Relaxed surfaces of Bi2O3 (P31c)

Miller indices refer to the conventional cell with roughly a = 7.8 Å, c = 6.0 Å. A slab's termination, or an adsorbate's site, needn't be the most stable one. Unless it was free, the lattice is the bulk crystal's, which may come from another functional.

A (10-10) slab (16 Bi and 24 O atoms), relaxed in r2SCAN+rVV10:
40
Lattice="6.0145 0 0 0 7.713 0 0 0 27.8328" pbc="T T F"
O 4.591 2.36 7.745
O 4.266 5.492 7.902
Bi 3.282 7.532 8.265
Bi 3.171 3.708 8.385
O 5.291 7.654 8.968
Bi 5.945 5.588 9.44
Bi 5.905 1.998 9.479
O 2.682 1.51 9.637
O 2.304 6.317 9.732
O 4.39 3.78 10.125
O 1.215 3.753 11.112
O 5.287 6.197 11.387
O 5.172 1.424 11.464
Bi 3.002 2.04 11.64
Bi 2.887 5.805 11.821
O 2.195 0.095 12.206
Bi 5.934 3.888 12.78
Bi 5.931 7.562 12.921
O 1.122 5.541 13.439
O 1.146 2.573 13.945
O 4.153 6.429 13.888
O 4.13 1.685 14.394
Bi 2.924 3.706 14.912
Bi 2.927 0.031 15.053
O 5.202 3.951 15.627
Bi 5.894 1.948 16.012
Bi 6.009 5.897 16.193
O 2.279 2.34 16.446
O 2.165 5.28 16.369
O 4.222 7.609 16.721
O 1.383 7.636 17.708
O 5.312 2.461 18.1
O 5.689 5.367 18.196
Bi 2.938 1.731 18.393
Bi 2.898 5.854 18.354
O 2.284 3.797 18.865
Bi 0.163 7.565 19.448
Bi 0.275 3.675 19.568
O 1.259 1.636 19.931
O 1.584 6.217 20.088

A (10-10) slab (16 Bi and 24 O atoms), relaxed in r2SCAN+rVV10:
40
Lattice="6.0145 0 0 0 7.713 0 0 0 26.7854" pbc="T T F"
Bi 3.295 5.527 6.901
O 4.741 3.562 7.295
O 2.152 7.187 7.651
Bi 3.103 2.201 8.023
O 2.159 4.149 8.043
O 4.946 6.069 8.091
Bi 0.413 0.118 8.633
Bi 5.777 4.25 8.992
O 1.568 1.748 9.552
O 4.233 2.518 9.845
O 0.963 6.533 10.188
O 4.297 5.187 10.628
Bi 3.072 7.364 10.931
Bi 2.948 3.624 11.23
O 5.099 7.618 11.984
Bi 0.017 5.736 12.154
O 2.443 1.29 12.374
Bi 0.029 1.86 12.426
O 2.375 6.037 12.46
O 4.271 3.297 12.872
O 1.264 3.297 13.913
O 5.383 6.037 14.325
O 5.45 1.29 14.411
Bi 3.036 1.86 14.359
Bi 3.024 5.736 14.631
O 2.091 7.618 14.801
Bi 5.955 3.624 15.555
Bi 0.065 7.364 15.855
O 1.289 5.187 16.157
O 3.97 6.533 16.597
O 1.226 2.518 16.941
O 4.575 1.748 17.234
Bi 2.77 4.25 17.794
Bi 3.421 0.118 18.152
O 5.166 4.149 18.742
O 1.938 6.069 18.694
Bi 0.096 2.201 18.762
O 5.159 7.187 19.134
O 1.734 3.562 19.49
Bi 0.288 5.527 19.885

A (10-11) slab (24 Bi and 36 O atoms), relaxed in r2SCAN+rVV10 with the first 29 atoms held:
60
Lattice="7.713 0 0 3.8565 8.9884 0 0 0 28.7287" pbc="T T F"
Bi 3.857 3.662 11.725
Bi 7.891 3.754 11.7
O 5.184 5.321 11.894
O 6.29 2.22 12.127
O 4.163 0.438 12.245
O 1.479 2.148 12.191
O 2.223 4.927 12.249
Bi 7.713 7.329 12.47
Bi 4.035 7.294 12.559
O 7.657 0.316 13.841
O 4.163 3.219 13.788
O 7.657 4.819 13.833
O 6.079 7.718 13.783
Bi 5.621 1.291 13.917
Bi 1.913 1.062 14.124
O 9.04 7.324 14.138
Bi 9.626 5.022 14.605
Bi 5.621 4.793 14.811
O 6.29 2.915 15.547
O 1.479 2.987 15.483
Bi 3.857 7.687 16.195
Bi 7.891 7.779 16.169
O 1.327 0.357 16.364
O 6.29 6.244 16.596
O 4.163 4.462 16.715
O 9.192 6.172 16.661
O 9.936 8.952 16.719
Bi 3.857 2.365 16.94
Bi 7.891 2.33 17.029
Bi 4.056 8.706 7.365
Bi 7.423 7.91 7.459
O 5.401 7.078 7.681
O 2.206 0.662 7.797
O 7.979 5.615 7.951
Bi 7.753 3.493 8.08
O 10.081 7.66 8.143
O 7.677 0.847 9.23
O 6.176 3.671 9.404
O 3.724 5.266 9.525
O 7.735 8.215 9.495
Bi 9.56 6.221 9.597
O 9.06 3.373 9.68
Bi 5.687 5.859 9.689
Bi 2.014 0.947 10.053
Bi 5.616 0.754 10.346
O 5.302 8.029 11.06
O 10.119 7.944 11.197
O 2.182 2.704 18.202
O 7.562 8.732 18.199
O 7.65 4.353 18.346
O 4.386 7.386 18.271
Bi 5.629 5.284 18.365
Bi 9.61 5.081 18.485
O 5.155 2.314 18.611
Bi 5.556 0.306 19.144
Bi 5.713 8.838 19.216
O 9.164 6.725 19.918
O 6.169 6.981 20.192
O 4.051 0.18 20.821
Bi 7.85 7.198 21.402

A (11-21) slab (32 Bi and 48 O atoms), relaxed in r2SCAN+rVV10 with the first 33 atoms held:
80
Lattice="9.7808 0 0 0.6572 9.7587 0 0 0 28.2658" pbc="T T F"
O 5.034 9.269 11.631
O 7.881 9.662 11.768
Bi 10.076 6.255 11.954
Bi 4.895 1.528 12.081
Bi 6.859 4.618 12.117
O 6.032 6.72 12.1
Bi 1.487 0.019 12.242
O 2.847 1.954 12.491
O 3.184 6.832 12.501
O 10.17 8.295 12.92
O 7.737 2.671 13.254
O 8.32 5.485 13.392
Bi 5.068 7.904 13.577
Bi 9.785 3.052 13.705
O 5.261 3.838 13.723
Bi 3.219 4.804 13.74
Bi 8.708 9.512 13.865
O 0.291 0.98 14.114
O 5.182 0.989 14.124
O 7.11 7.86 14.543
O 1.335 5.811 14.878
O 4.182 6.204 15.015
Bi 6.378 2.797 15.201
O 2.333 3.262 15.346
Bi 1.854 7.829 15.328
Bi 3.16 1.16 15.363
Bi 8.227 6.32 15.489
O 9.267 3.375 15.747
O 9.586 8.255 15.737
O 6.471 4.837 16.166
O 4.696 8.972 16.501
O 4.622 2.027 16.638
Bi 1.37 4.446 16.824
Bi 9.548 1.7 7.423
O 1.398 0.217 7.549
O 3.169 7.49 8.151
O 7.768 2.994 8.291
Bi 1.191 7.967 8.634
Bi 3.832 9.706 8.622
O 0.601 3.159 8.672
O 8.695 0.382 8.837
Bi 5.236 3.457 8.798
Bi 8.599 4.855 8.913
O 3.106 1.892 9.502
O 6.524 5.045 9.538
O 5.838 1.686 9.722
O 1.598 6.239 10.063
O 2.385 8.995 10.131
Bi 7.992 1.688 10.356
O 3.973 4.34 10.397
Bi 3.718 6.515 10.357
Bi 1.819 3.129 10.534
O 8.72 7.073 10.579
Bi 6.906 8.173 10.603
O 8.933 4.318 10.921
O 0.389 1.523 11.327
Bi 9.399 1.263 16.873
Bi 6.711 9.358 16.877
O 1.574 0.26 16.989
Bi 5.137 6.087 17.154
O 6.994 7.285 17.328
O 1.946 7.199 17.415
O 7.322 2.201 18.041
O 3.333 4.357 18.014
O 0.503 2.728 18.185
Bi 3.396 9.169 18.592
O 9.468 9.689 18.648
Bi 7.869 4.177 18.687
Bi 4.552 2.63 18.794
Bi 10.1 7.573 18.77
O 5.616 0.151 18.905
O 5.831 4.718 18.948
O 2.723 1.422 19.321
O 1.076 5.01 19.732
Bi 7.409 0.983 19.883
Bi 3.099 5.508 19.869
O 1.824 8.264 19.939
Bi 1.195 2.789 20.229
O 8.2 3.026 20.393
O 3.224 3.626 20.686

A (11-20) slab (24 Bi and 36 O atoms), relaxed in r2SCAN+rVV10 with the first 24 atoms held:
60
Lattice="6.0145 0 0 0 13.3594 0 0 0 26.1783" pbc="T T F"
Bi 0.035 5.678 11.087
Bi 3.043 7.681 11.087
Bi 3.043 1.311 11.235
Bi 0.035 12.049 11.235
O 1.229 2.816 11.545
O 4.236 10.543 11.545
O 2.333 5.794 11.755
O 5.34 7.566 11.755
O 5.34 5.004 13.123
O 2.333 8.355 13.123
Bi 6.007 2.227 13.178
Bi 3 11.133 13.178
Bi 3.043 4.367 13.357
Bi 0.035 8.992 13.357
O 1.229 0.517 13.485
O 4.236 12.842 13.485
O 1.229 3.347 14.506
O 4.236 10.013 14.506
O 2.333 5.89 14.657
O 5.34 7.469 14.657
Bi 3.043 1.002 14.943
Bi 0.035 12.358 14.943
Bi 0.035 5.369 15.092
Bi 3.043 7.99 15.092
Bi 3.352 1.403 7.388
Bi 0.345 11.957 7.388
O 5.293 0.801 7.845
O 2.286 12.558 7.845
O 4.183 3.355 7.938
O 1.176 10.005 7.938
O 2.388 1.679 9.246
O 5.395 11.681 9.246
Bi 3.04 4.462 9.375
Bi 0.033 8.898 9.375
Bi 5.938 2.339 9.454
Bi 2.93 11.02 9.454
O 4.274 6.114 9.676
O 1.267 7.246 9.676
O 5.278 0.791 10.746
O 4.224 3.33 10.73
O 1.217 10.029 10.73
O 2.271 12.568 10.746
O 4.207 3.676 15.432
O 1.2 9.683 15.432
O 5.349 0.965 15.573
O 2.342 12.394 15.573
Bi 3.069 4.774 16.935
O 4.54 6.135 16.865
O 1.532 7.224 16.865
Bi 0.061 8.586 16.935
O 2.226 1.585 16.981
Bi 5.896 2.435 17.016
Bi 2.888 10.925 17.016
O 5.234 11.774 16.981
O 4.137 3.276 18.236
O 1.13 10.084 18.236
O 5.27 0.869 18.434
O 2.263 12.49 18.434
Bi 3.23 1.402 18.807
Bi 0.223 11.958 18.807
